Relaxed structures: C2/c ZrMo2O8(11-1) on P4/ncc Sr3SiO5(110)

2 cells of ZrMo2O8(11-1) on 1 of Sr3SiO5(110), with [101] along [1-10]; the film is strained by +4.6% and −4.8% in the plane and +0.5% along its normal. The learned potential PET-MAD placed the film on the substrate, for up to three pairs of terminations. DFT then relaxed up to 6 Å on each side of the interface, with the rest of the substrate held and the rest of the film rigid, and the same atoms of each slab alone.

The interface (32 Mo, 208 O, 16 Si, 48 Sr and 16 Zr atoms), relaxed in r2SCAN+rVV10:
320
Lattice="9.7616 0 0 0 10.7872 0 0 0 57.6" pbc="T T F"
Sr 5.077 8.151 7.26
O 7.12 8.698 7.65
O 7.098 2.834 7.792
Sr 7.771 0.193 7.941
Sr 7.636 5.139 8.097
Sr 4.956 2.614 8.43
O 5.276 6.203 8.665
O 4.321 9.67 8.86
O 0.051 0.911 8.966
O 0.006 4.439 8.999
O 6.069 0.807 9.64
O 3.73 4.256 9.836
Si 4.945 5.325 10.03
Si 4.733 10.724 10.049
Sr 8.052 2.581 10.236
Sr 1.747 2.79 10.188
O 8.455 6.396 10.236
Sr 6.831 8.172 10.176
Si 0.106 0.001 10.312
O 3.62 1.11 10.328
O 6.244 4.34 10.313
Si 9.751 5.402 10.307
Sr 2.94 8.051 10.331
O 1.29 9.719 10.495
O 8.436 10.006 10.502
O 1.313 6.277 10.62
O 4.702 6.388 11.245
O 5.005 9.794 11.37
O 0.271 1.13 11.498
O 9.517 4.33 11.535
Sr 4.853 2.706 11.987
Sr 9.745 8.091 11.966
Sr 2.423 0.048 12.587
O 7.274 2.366 12.591
O 2.456 3 12.609
Sr 7.34 5.355 12.563
O 7.282 7.873 12.642
Sr 2.447 5.46 12.695
O 2.506 8.277 12.696
Sr 7.285 10.704 12.677
Sr 0 2.697 13.26
Sr 4.881 8.09 13.26
O 4.632 0.995 13.796
O 5.129 4.399 13.796
O 0.248 6.388 13.796
O 9.513 9.792 13.796
O 1.274 0.995 14.822
O 8.488 4.399 14.822
O 3.607 6.388 14.822
O 6.154 9.792 14.822
Si 0 0 15.07
Si 4.881 0 15.07
Sr 3.071 2.697 15.07
Sr 6.69 2.697 15.07
Si 0 5.394 15.07
Si 4.881 5.394 15.07
Sr 1.81 8.09 15.07
Sr 7.952 8.09 15.07
O 8.488 0.995 15.318
O 1.274 4.399 15.318
O 6.154 6.388 15.318
O 3.607 9.792 15.318
O 5.129 0.995 16.343
O 4.632 4.399 16.343
O 9.513 6.388 16.343
O 0.248 9.792 16.343
Sr 0 2.697 16.88
Sr 4.881 8.09 16.88
Sr 7.321 0.075 17.51
O 2.44 2.415 17.51
O 7.321 2.979 17.51
Sr 2.44 5.318 17.51
Sr 7.321 5.469 17.51
O 2.44 7.809 17.51
O 7.321 8.372 17.51
Sr 2.44 10.712 17.51
Sr 4.881 2.697 18.141
Sr 0 8.09 18.141
O 9.513 0.995 18.677
O 0.248 4.399 18.677
O 5.129 6.388 18.677
O 4.632 9.792 18.677
O 6.154 0.995 19.702
O 3.607 4.399 19.702
O 8.488 6.388 19.702
O 1.274 9.792 19.702
Si 0 0 19.951
Si 4.881 0 19.951
Sr 1.81 2.697 19.951
Sr 7.952 2.697 19.951
Si 0 5.394 19.951
Si 4.881 5.394 19.951
Sr 3.071 8.09 19.951
Sr 6.69 8.09 19.951
O 3.607 0.995 20.199
O 6.154 4.399 20.199
O 1.274 6.388 20.199
O 8.488 9.792 20.199
O 0.248 0.995 21.224
O 9.513 4.399 21.224
O 4.632 6.388 21.224
O 5.129 9.792 21.224
Sr 4.895 2.701 21.71
Sr 9.758 8.092 21.744
O 7.385 7.87 22.329
Sr 7.329 10.743 22.343
Sr 2.495 0.07 22.403
O 7.338 2.467 22.438
O 2.421 2.976 22.358
Sr 2.437 5.454 22.372
O 2.394 8.318 22.376
Sr 7.293 5.321 22.453
Sr 0.007 2.708 23.068
Sr 4.879 8.088 23.076
O 4.7 1.004 23.427
O 5.033 4.313 23.503
O 0.144 6.352 23.573
O 9.544 9.776 23.689
O 6.252 9.86 24.396
O 1.402 0.976 24.579
O 3.527 6.279 24.596
O 6.157 6.436 24.56
Sr 3.2 2.749 24.708
Si 4.923 5.413 24.739
Sr 1.861 8.096 24.698
Sr 7.862 8.071 24.67
Si 4.937 10.76 24.7
O 8.501 4.372 24.805
O 3.643 9.756 24.821
Si 0.091 0.04 24.914
Sr 6.637 2.648 24.853
Si 9.746 5.431 24.925
O 8.669 1.142 25.149
O 1.264 4.428 25.142
O 4.987 0.992 25.96
O 4.854 4.452 26.046
O 9.67 6.567 26.122
O 0.453 9.868 26.215
Sr 0.097 2.735 26.669
Sr 2.852 0.321 26.948
O 2.316 2.58 27.047
Sr 2.791 4.95 27.13
Sr 9.722 8.175 27.855
O 2.121 7.322 28.519
O 0.637 4.285 28.77
O 6.048 9.376 29.005
O 1.425 10.391 28.973
O 4.23 0.562 29.115
O 8.918 1.177 29.08
O 4.176 5.608 29.321
O 6.288 3.551 29.484
O 8.835 6.369 29.461
Mo 0.028 5.131 30.143
Mo 5.083 10.253 30.089
Mo 0.205 10.73 30.141
Zr 2.95 7.204 30.189
O 9.084 9.272 30.198
Zr 7.625 2.157 30.277
Mo 5.191 4.628 30.471
O 3.74 9.06 30.641
O 6.393 0.671 30.92
O 8.659 3.839 30.871
O 1.525 5.901 30.999
O 4.229 3.497 31.268
O 1.494 2.899 31.543
O 9.054 1.176 31.554
O 6.491 5.333 31.615
O 6.303 8.333 31.598
O 1.373 0.007 31.689
O 4.301 6.311 31.675
O 4.363 0.251 32.093
O 1.867 8.131 32.085
O 6.829 2.717 32.249
O 9.208 5.82 32.175
Mo 0.722 1.868 32.628
Mo 5.539 7.253 32.663
Mo 5.643 1.411 32.858
Mo 0.776 6.889 32.908
Zr 7.842 4.486 33.017
Zr 2.886 9.886 32.955
O 9.332 2.981 33.416
O 4.346 8.357 33.395
O 2.109 1.192 33.698
O 6.946 6.595 33.719
O 4.506 2.356 33.826
O 9.362 7.847 33.828
O 6.515 0.535 34.01
O 1.647 6.04 34.091
O 9.335 0.464 34.468
O 4.455 5.858 34.468
O 6.448 4.016 34.556
O 1.567 9.41 34.556
O 8.866 5.173 34.738
O 3.985 10.566 34.738
O 1.673 3.466 35.081
O 6.554 8.859 35.081
Zr 3.2 1.876 35.429
Zr 8.081 7.269 35.429
Mo 5.295 4.888 35.572
Mo 0.414 10.281 35.572
Mo 0.48 4.501 35.897
Mo 5.36 9.895 35.897
O 4.121 3.634 36.212
O 9.002 9.028 36.212
O 1.798 0.607 36.312
O 6.679 6 36.312
O 4.791 0.995 36.637
O 9.672 6.388 36.637
O 9.454 3.369 36.861
O 4.574 8.762 36.861
O 6.917 2.722 36.969
O 2.036 8.116 36.969
O 1.815 5.105 37.194
O 6.696 10.499 37.194
O 9.678 0.11 37.516
O 4.798 5.503 37.516
O 2.488 2.469 37.617
O 7.369 7.862 37.617
Mo 6.127 1.598 37.938
Mo 1.246 6.991 37.938
Mo 1.305 1.22 38.252
Mo 6.186 6.614 38.252
Zr 3.41 4.226 38.403
Zr 8.291 9.619 38.403
O 4.931 2.64 38.745
O 0.05 8.034 38.745
O 7.496 0.928 39.099
O 2.615 6.322 39.099
O 0.153 2.089 39.273
O 5.034 7.482 39.273
O 2.138 0.242 39.354
O 7.018 5.636 39.354
O 4.991 0.138 39.877
O 0.11 5.531 39.877
O 2.104 3.69 39.965
O 6.984 9.083 39.965
O 4.521 4.846 40.147
O 9.402 10.24 40.147
O 7.09 3.139 40.49
O 2.209 8.533 40.49
Zr 8.617 1.549 40.838
Zr 3.736 6.943 40.838
Mo 0.951 4.561 40.981
Mo 5.832 9.955 40.981
Mo 5.896 4.175 41.305
Mo 1.016 9.568 41.305
O 9.538 3.308 41.621
O 4.657 8.701 41.621
O 7.215 0.281 41.721
O 2.335 5.674 41.721
O 0.446 0.668 42.046
O 5.327 6.062 42.046
O 5.11 3.042 42.27
O 0.229 8.436 42.27
O 2.572 2.396 42.377
O 7.453 7.789 42.377
O 7.232 4.779 42.603
O 2.352 10.172 42.603
O 0.453 5.177 42.925
O 5.334 10.571 42.925
O 7.905 2.142 43.026
O 3.024 7.536 43.026
Mo 1.783 1.272 43.347
Mo 6.663 6.665 43.347
Mo 6.722 0.894 43.661
Mo 1.841 6.288 43.661
Zr 8.827 3.9 43.812
Zr 3.947 9.293 43.812
O 0.586 2.314 44.153
O 5.467 7.707 44.153
O 3.151 0.602 44.508
O 8.032 5.995 44.508
O 5.57 1.763 44.682
O 0.689 7.156 44.682
O 2.674 5.31 44.763
O 7.555 10.703 44.763
O 5.528 5.202 45.265
O 0.647 10.596 45.265
O 7.54 3.364 45.423
O 2.659 8.758 45.423
O 0.176 4.604 45.533
O 5.057 9.997 45.533
O 2.719 2.786 45.782
O 7.6 8.18 45.782
Zr 4.202 1.28 46.275
Zr 9.082 6.673 46.275
Mo 6.397 4.29 46.398
Mo 1.516 9.684 46.398
Mo 1.603 3.927 46.568
Mo 6.484 9.32 46.568
O 5.187 3.059 47.037
O 0.307 8.453 47.037
O 2.795 0.03 47.148
O 7.676 5.424 47.148
O 3.01 4.735 47.508
O 7.891 10.129 47.508
O 5.671 0.436 47.603
O 0.79 5.829 47.603
O 0.835 2.915 47.668
O 5.715 8.308 47.668
O 7.907 2.176 48.126
O 3.026 7.569 48.126
O 3.402 2.044 48.423
O 8.283 7.437 48.423
O 5.723 5.011 48.461
O 0.843 10.405 48.461
Mo 6.856 1.108 48.9
Zr 4.155 3.863 48.925
Mo 1.975 6.502 48.9
Zr 9.036 9.257 48.925
Mo 2.25 0.74 49.208
Mo 7.131 6.134 49.208
O 5.759 2.204 49.757
O 0.879 7.597 49.757
O 2.946 5.28 49.93
O 7.827 10.674 49.93
O 8.114 5.104 50.105
O 3.233 10.497 50.105
O 1.395 1.654 50.346
O 6.276 7.048 50.346

The strained slab of C2/c ZrMo2O8(11-1) alone (32 Mo, 128 O and 16 Zr atoms), relaxed in r2SCAN+rVV10:
176
Lattice="9.7616 0 0 0 10.7872 0 0 0 34.56" pbc="T T F"
O 0.84 4.22 6.533
O 5.725 9.613 6.535
O 3.839 0.723 6.817
O 8.713 6.113 6.816
O 9.037 0.501 6.98
O 4.169 5.888 6.985
O 6.243 3.592 7.16
O 1.35 9 7.163
Mo 9.725 5.09 7.689
Mo 4.846 10.483 7.689
Zr 7.845 1.935 7.969
Mo 5.15 4.684 8.025
Zr 2.971 7.323 7.976
Mo 0.258 10.088 8.027
O 8.62 3.744 8.45
O 3.736 9.137 8.444
O 6.257 0.812 8.459
O 1.374 6.21 8.454
O 4.12 3.602 8.808
O 8.991 9.003 8.809
O 1.425 2.848 9.179
O 6.301 8.237 9.176
O 6.34 5.356 9.321
O 1.456 10.753 9.326
O 8.993 1.054 9.386
O 4.109 6.443 9.394
O 4.304 0.375 9.749
O 9.185 5.771 9.749
O 6.842 2.729 9.876
O 1.962 8.124 9.875
Mo 0.662 1.86 10.304
Mo 5.54 7.253 10.306
Mo 5.604 1.502 10.491
Mo 0.722 6.898 10.49
Zr 7.814 4.501 10.643
Zr 2.93 9.898 10.643
O 9.323 3.031 11.08
O 4.442 8.427 11.08
O 2.071 1.214 11.371
O 6.951 6.608 11.37
O 4.477 2.433 11.485
O 9.357 7.829 11.485
O 6.46 0.576 11.619
O 1.578 5.971 11.618
O 9.317 0.489 12.13
O 4.436 5.883 12.13
O 6.429 4.041 12.218
O 1.549 9.434 12.218
O 8.847 5.198 12.4
O 3.966 10.591 12.4
O 1.654 3.491 12.743
O 6.535 8.884 12.743
Zr 3.182 1.9 13.091
Zr 8.062 7.294 13.091
Mo 5.277 4.912 13.234
Mo 0.396 10.306 13.234
Mo 0.461 4.526 13.558
Mo 5.342 9.919 13.558
O 4.103 3.659 13.874
O 8.983 9.053 13.874
O 1.78 0.632 13.974
O 6.661 6.025 13.974
O 4.772 1.02 14.299
O 9.653 6.413 14.299
O 9.436 3.394 14.523
O 4.555 8.787 14.523
O 6.898 2.747 14.631
O 2.017 8.141 14.631
O 1.797 5.13 14.856
O 6.677 10.524 14.856
O 9.66 0.135 15.178
O 4.779 5.528 15.178
O 2.469 2.494 15.279
O 7.35 7.887 15.279
Mo 6.108 1.623 15.6
Mo 1.228 7.016 15.6
Mo 1.286 1.245 15.914
Mo 6.167 6.639 15.914
Zr 3.392 4.251 16.065
Zr 8.273 9.644 16.065
O 4.912 2.665 16.406
O 0.031 8.059 16.406
O 7.477 0.953 16.761
O 2.596 6.347 16.761
O 0.134 2.114 16.935
O 5.015 7.507 16.935
O 2.119 0.267 17.016
O 7 5.661 17.016
O 4.972 0.163 17.539
O 0.091 5.556 17.539
O 2.085 3.715 17.627
O 6.966 9.108 17.627
O 4.503 4.871 17.809
O 9.383 10.265 17.809
O 7.071 3.164 18.152
O 2.191 8.558 18.152
Zr 8.599 1.574 18.5
Zr 3.718 6.968 18.5
Mo 0.932 4.586 18.643
Mo 5.813 9.98 18.643
Mo 5.878 4.199 18.967
Mo 0.997 9.593 18.967
O 9.52 3.333 19.283
O 4.639 8.726 19.283
O 7.197 0.305 19.383
O 2.316 5.699 19.383
O 0.428 0.693 19.708
O 5.308 6.087 19.708
O 5.091 3.067 19.932
O 0.21 8.461 19.932
O 2.554 2.421 20.04
O 7.434 7.814 20.04
O 7.214 4.804 20.265
O 2.333 10.197 20.265
O 0.435 5.202 20.587
O 5.315 10.596 20.587
O 7.886 2.167 20.688
O 3.005 7.561 20.688
Mo 1.764 1.296 21.009
Mo 6.645 6.69 21.009
Mo 6.703 0.919 21.323
Mo 1.823 6.313 21.323
Zr 8.809 3.924 21.474
Zr 3.928 9.318 21.474
O 0.568 2.338 21.815
O 5.448 7.732 21.815
O 3.133 0.627 22.17
O 8.014 6.02 22.17
O 5.551 1.788 22.344
O 0.67 7.181 22.344
O 2.655 5.335 22.425
O 7.536 10.728 22.425
O 5.509 5.227 22.927
O 0.628 10.62 22.927
O 7.521 3.389 23.085
O 2.64 8.783 23.085
O 0.157 4.629 23.195
O 5.038 10.022 23.195
O 2.7 2.811 23.444
O 7.581 8.204 23.444
Zr 4.183 1.304 23.937
Zr 9.064 6.698 23.937
Mo 6.378 4.315 24.06
Mo 1.498 9.709 24.06
Mo 1.584 3.952 24.23
Mo 6.465 9.345 24.23
O 5.169 3.084 24.699
O 0.288 8.478 24.699
O 2.776 0.055 24.81
O 7.657 5.449 24.81
O 2.992 4.76 25.17
O 7.873 10.154 25.17
O 5.652 0.461 25.265
O 0.816 2.94 25.33
O 0.771 5.854 25.265
O 5.697 8.333 25.33
O 7.888 2.2 25.788
O 3.007 7.594 25.788
O 3.384 2.069 26.085
O 5.705 5.036 26.123
O 8.264 7.462 26.085
O 0.824 10.429 26.123
Mo 6.837 1.133 26.562
Zr 4.136 3.888 26.587
Mo 1.956 6.526 26.562
Zr 9.017 9.282 26.587
Mo 2.231 0.765 26.87
Mo 7.112 6.159 26.87
O 5.741 2.229 27.419
O 0.86 7.622 27.419
O 2.928 5.305 27.592
O 7.809 10.698 27.592
O 8.095 5.129 27.767
O 3.215 10.522 27.767
O 1.376 1.679 28.008
O 6.257 7.073 28.008
